Relaxed point defects in ScCo2P2 (I4/mmm)

Each is one defect in a periodic cell, named by the atoms that it adds and removes. Nearby atoms may have rearranged, and its site needn't be the most stable one. Unless it was free, the lattice is the bulk crystal's, which may come from another functional.

One interstitial H atom (Co16HP16Sc8, net moment 0.1 μB), relaxed in r2SCAN with the lattice free:
41
Lattice="3.7358 3.7484 0 -3.7358 0 18.1934 0 0.0001 36.3868" pbc="T T T"
P 1.872 1.88 7.958
Sc 3.687 3.746 9.062
P 1.872 1.966 10.232
Co 0.004 1.872 11.361
Co 1.872 3.746 11.431
Co 0.004 1.872 15.919
Co 1.872 3.746 15.92
Sc 0.002 3.746 18.192
P -1.864 1.872 19.314
Co 0.004 1.872 20.466
Co 1.872 3.746 20.458
P 0.005 3.746 21.612
Sc -1.864 1.872 22.731
P 0.009 3.746 23.856
Co 0.004 1.872 25.007
Co 1.872 3.746 25.023
H 1.872 3.746 27.957
Co 1.872 3.746 29.49
Co 0.004 1.872 29.555
P 0.021 3.746 30.727
P 3.722 3.746 30.727
Sc -1.864 1.864 31.852
Sc 1.872 1.879 31.852
P 0.008 3.746 32.968
Co 0.004 1.872 34.113
Co 1.872 3.746 34.124
P -1.864 1.874 35.266
Sc 0.005 3.746 36.386
P -1.864 1.871 37.508
Co 0.004 1.872 38.659
Co 1.872 3.746 38.655
P 0.002 3.746 39.806
Sc -1.864 1.872 40.925
P -0.001 3.746 42.049
Co 0.004 1.872 43.201
Co 1.872 3.746 43.192
P -1.864 1.864 44.344
Sc 0.056 3.746 45.448
P -1.864 1.778 46.619
P 0 3.746 51.161
P -1.864 1.869 53.46
